Crystal record: Nb5RuSi2 (P-4m2)

Nb5RuSi2 was built from V5RuGe2 (P-4m2; itself a constructed crystal) by replacing V by Nb, then replacing Ge by Si.

Method
Structure relaxed by r2SCAN in our DFT code. Relaxed separately: the hybrid HSE06 (our DFT code), PBEsol (our DFT code) and the machine-learned potential MACE-MPA-0.

Computing times, on virtual CPUs of a shared AMD EPYC server
Method | k-points | One run
r2SCAN (our DFT code) | 7×7×7 | 42 s on 1 CPU
r2SCAN (VASP) | 7×7×7 | not given
PBEsol (our DFT code) | 7×7×7 | 27 s on 1 CPU
MS-B86bl (VASP) | 7×7×7 | not given
r2SCAN+D3(BJ)-ATM (our DFT code) | 7×7×7 | 30 s on 1 CPU
HSE06 (our DFT code) | 7×7×7 | 60 s on 6 CPUs
MACE-MPA-0 | n/a | under 1 s on 1 CPU
One run is the wall time to compute the 8-atom cell from scratch, at fixed geometry with those k-points, plus any analysis of its bands, orbitals and charges, which differs between methods.

HSE06 tends to make a metal's bands too wide and its moments too large, so a GGA is often nearer to measurement. The density of states is a broadened average over interpolated bands, and can be 20% or more from the value at the Fermi level itself. The k-mesh alone can make changes of about 3% in the density of states, so its trend here is hardly resolved.

Structure
The crystal is tetragonal (P-4m2). Its primitive cell in POSCAR format:
Nb5RuSi2
1.0
5.0303 0 0
0 0 -5.0303
0 5.0139 0
Nb Si Ru
5 2 1
Direct
0 0 0
0.2496 0.5 0.252
0.5 0.7504 0.748
0.7504 0.5 0.252
0.5 0.2496 0.748
0 0.5 0.7559
0.5 0 0.2441
0 0 0.5

Properties
Property | Method and value
Formation energy (eV/atom) | r2SCAN gives −0.514, HSE06 gives −0.587, PBEsol gives −0.516, MACE-MPA-0 gives −0.410
Volume per atom (Å³) | r2SCAN gives 15.86, HSE06 gives 15.67, PBEsol gives 15.55, MACE-MPA-0 gives 16.17
Bulk modulus (GPa) | PBEsol gives 214, MACE-MPA-0 gives 207
Density of states within 0.4 eV of E_F (states/eV per atom) | r2SCAN gives 0.49, HSE06 gives 0.36, PBEsol gives 0.53
Shear modulus (GPa) | PBEsol gives 112, MACE-MPA-0 gives 86
Debye temperature from elasticity (K) | PBEsol gives 489, MACE-MPA-0 gives 432

It has no band gap in r2SCAN, and the states at the Fermi level are mainly Nb d. It has none in HSE06 either.

Stability
At 0 K, PBEsol finds no imaginary vibration at the zone centre.